Relaxed surfaces of InBO3 (R-3c)

Miller indices refer to the conventional cell with roughly a = 4.8 Å, c = 15.4 Å. A slab's termination, or an adsorbate's site, needn't be the most stable one. Unless it was free, the lattice is the bulk crystal's, which may come from another functional.

A (10-14) slab (8 B, 8 In and 24 O atoms), relaxed in r2SCAN:
40
Lattice="4.8408 0 0 0 7.6147 0 0 0 24.4998" pbc="T T F"
O 0.765 3.141 7.172
O 4.076 6.949 7.172
B 4.778 0.23 7.886
O 1.338 0.256 7.865
B 0.063 4.037 7.886
O 3.503 4.063 7.865
In 2.364 2.194 8.063
In 2.477 6.001 8.063
O 4.128 1.166 8.725
O 0.712 4.973 8.725
O 1.718 2.467 10.082
O 3.123 6.274 10.082
In 4.807 1.422 10.792
O 3.798 3.348 10.813
In 0.034 5.23 10.792
O 1.043 7.156 10.813
B 2.421 3.354 10.866
B 2.419 7.161 10.866
O 3.089 0.44 11.661
O 1.751 4.247 11.661
O 0.669 1.75 12.838
O 4.172 5.558 12.838
B 4.84 2.644 13.634
B 0.001 6.451 13.634
In 2.387 0.768 13.708
O 3.463 2.649 13.686
In 2.454 4.575 13.708
O 1.377 6.456 13.686
O 0.703 3.53 14.418
O 4.138 7.338 14.418
O 1.708 1.024 15.775
O 3.133 4.832 15.775
In 0.057 3.803 16.437
In 4.784 7.611 16.437
O 3.758 1.934 16.635
B 2.358 1.96 16.614
O 1.083 5.741 16.635
B 2.483 5.767 16.614
O 1.656 2.856 17.328
O 3.185 6.664 17.328

A (01-12) slab (6 B, 6 In and 18 O atoms), relaxed in r2SCAN:
30
Lattice="4.8408 0 0 0 5.878 0 0 0 25.4042" pbc="T T F"
O 1.18 5.068 7.394
B 4.756 4.994 7.792
O 3.91 0.246 7.984
O 4.132 3.788 8.2
In 4.771 1.891 8.989
In 2.419 4.832 9.002
O 1.739 2.821 9.693
O 0.816 0.104 9.998
B 2.397 2.334 10.817
O 3.775 2.359 10.818
B 0.039 5.345 10.923
O 3.501 5.319 10.863
O 1.735 1.839 11.91
O 0.694 4.712 11.962
In 0 2.837 12.702
In 2.42 5.776 12.702
O 4.147 0.962 13.442
O 3.106 3.835 13.494
B 4.802 0.329 14.481
O 1.34 0.355 14.542
O 1.066 3.315 14.586
B 2.443 3.34 14.587
O 4.025 5.571 15.406
O 3.101 2.853 15.711
In 2.422 0.842 16.402
In 0.07 3.783 16.415
O 0.709 1.886 17.204
O 0.931 5.428 17.421
B 0.085 0.68 17.612
O 3.661 0.606 18.01

A (10-10) slab (16 B, 16 In and 48 O atoms), relaxed in r2SCAN:
80
Lattice="4.8408 0 0 0 15.5131 0 0 0 24.5326" pbc="T T F"
O 1.196 2.066 7.23
O 3.92 3.261 7.226
O 3.645 9.822 7.23
O 0.921 11.017 7.226
O 1.855 5.896 7.457
O 2.986 13.653 7.457
B 4.765 2.168 7.596
B 0.075 9.925 7.596
In 0.022 5.031 7.651
In 4.819 12.788 7.651
O 4.124 1.31 8.5
O 0.717 9.066 8.5
B 2.406 6.338 8.617
O 3.789 6.53 8.632
B 2.435 14.095 8.617
O 1.051 14.286 8.632
In 2.438 2.566 8.79
In 2.403 10.322 8.79
O 0.842 3.931 9.253
O 3.999 11.687 9.253
O 1.725 6.52 9.818
O 3.115 14.277 9.818
In 4.838 0.049 10.088
O 3.496 3.953 10.142
In 0.003 7.806 10.088
O 1.344 11.709 10.142
B 0.018 3.905 10.34
B 4.823 11.662 10.34
O 1.704 1.319 10.425
O 3.137 9.075 10.425
In 2.381 5.233 11.489
In 2.459 12.99 11.489
B 2.404 1.281 11.615
O 3.783 1.28 11.58
O 0.62 3.929 11.559
O 1.058 9.036 11.58
B 2.437 9.038 11.615
O 4.221 11.685 11.559
O 4.156 6.5 11.709
O 0.684 14.256 11.709
O 1.736 1.257 12.824
O 3.105 9.013 12.824
B 4.824 6.475 12.918
B 0.017 14.232 12.918
In 4.802 2.523 13.043
O 3.04 3.828 12.974
O 1.363 6.477 12.953
In 0.039 10.28 13.043
O 1.801 11.585 12.974
O 3.478 14.233 12.953
O 4.124 6.438 14.108
O 0.717 14.195 14.108
B 2.438 3.851 14.192
B 2.402 11.608 14.192
O 1.076 3.804 14.391
In 2.418 7.707 14.445
O 3.765 11.56 14.391
In 2.423 15.464 14.445
O 4.146 1.236 14.715
O 0.695 8.993 14.715
O 3.263 3.826 15.28
O 1.578 11.582 15.28
In 0.017 5.191 15.743
In 4.823 12.947 15.743
O 1.369 1.227 15.9
B 4.826 1.419 15.916
O 3.472 8.984 15.9
B 0.015 9.175 15.916
O 1.703 6.447 16.032
O 3.138 14.204 16.032
In 2.442 2.726 16.882
B 2.345 5.588 16.937
In 2.398 10.482 16.882
B 2.496 13.345 16.937
O 4.275 1.86 17.076
O 0.566 9.617 17.076
O 1.5 4.496 17.307
O 3.616 5.691 17.303
O 3.341 12.253 17.307
O 1.224 13.447 17.303
